Relaxed surfaces of Ta2C (P-3m1)

Miller indices refer to the conventional cell with roughly a = 3.1 Å, c = 4.9 Å. A slab's termination, or an adsorbate's site, needn't be the most stable one. Unless it was free, the lattice is the bulk crystal's, which may come from another functional.

A (0001) slab with H added as an adsorbate (C8HTa16), relaxed in r2SCAN with the first 12 atoms held:
25
Lattice="6.2206 0 0 -3.1103 5.3872 0 0 0 22.3479" pbc="T T F"
Ta 1.555 0.898 6.232
Ta 4.665 0.898 6.232
Ta 0 3.591 6.232
Ta 3.11 3.591 6.232
C 0 0 7.439
C 3.11 0 7.439
C -1.555 2.694 7.439
C 1.555 2.694 7.439
Ta 0 1.796 8.682
Ta 3.11 1.796 8.682
Ta -1.555 4.489 8.682
Ta 1.555 4.489 8.682
Ta 1.555 0.898 11.166
Ta 4.665 0.899 11.165
Ta -0.001 3.591 11.165
Ta 3.111 3.591 11.165
C 0 0 12.413
C 3.109 0 12.414
C -1.555 2.693 12.365
C 1.555 2.693 12.414
Ta -0.022 1.808 13.619
Ta 3.131 1.808 13.619
Ta -1.555 4.464 13.619
Ta 1.555 4.489 13.626
H 1.553 0.897 14.562

A (0001) slab with H added as an adsorbate (C8HTa16), relaxed in r2SCAN with the first 12 atoms held:
25
Lattice="6.2206 0 0 -3.1103 5.3872 0 0 0 22.3479" pbc="T T F"
Ta 1.555 0.898 6.232
Ta 4.665 0.898 6.232
Ta 0 3.591 6.232
Ta 3.11 3.591 6.232
C 0 0 7.439
C 3.11 0 7.439
C -1.555 2.694 7.439
C 1.555 2.694 7.439
Ta 0 1.796 8.682
Ta 3.11 1.796 8.682
Ta -1.555 4.489 8.682
Ta 1.555 4.489 8.682
Ta 1.56 0.901 11.159
Ta 4.66 0.901 11.159
Ta 0 3.591 11.17
Ta 3.11 3.586 11.159
C 0 0 12.361
C 3.11 0.001 12.413
C 1.556 2.693 12.413
C 4.664 2.693 12.413
Ta 0 1.78 13.635
Ta 3.11 1.796 13.609
Ta -1.569 4.497 13.635
Ta 1.569 4.497 13.635
H 0 0 14.731
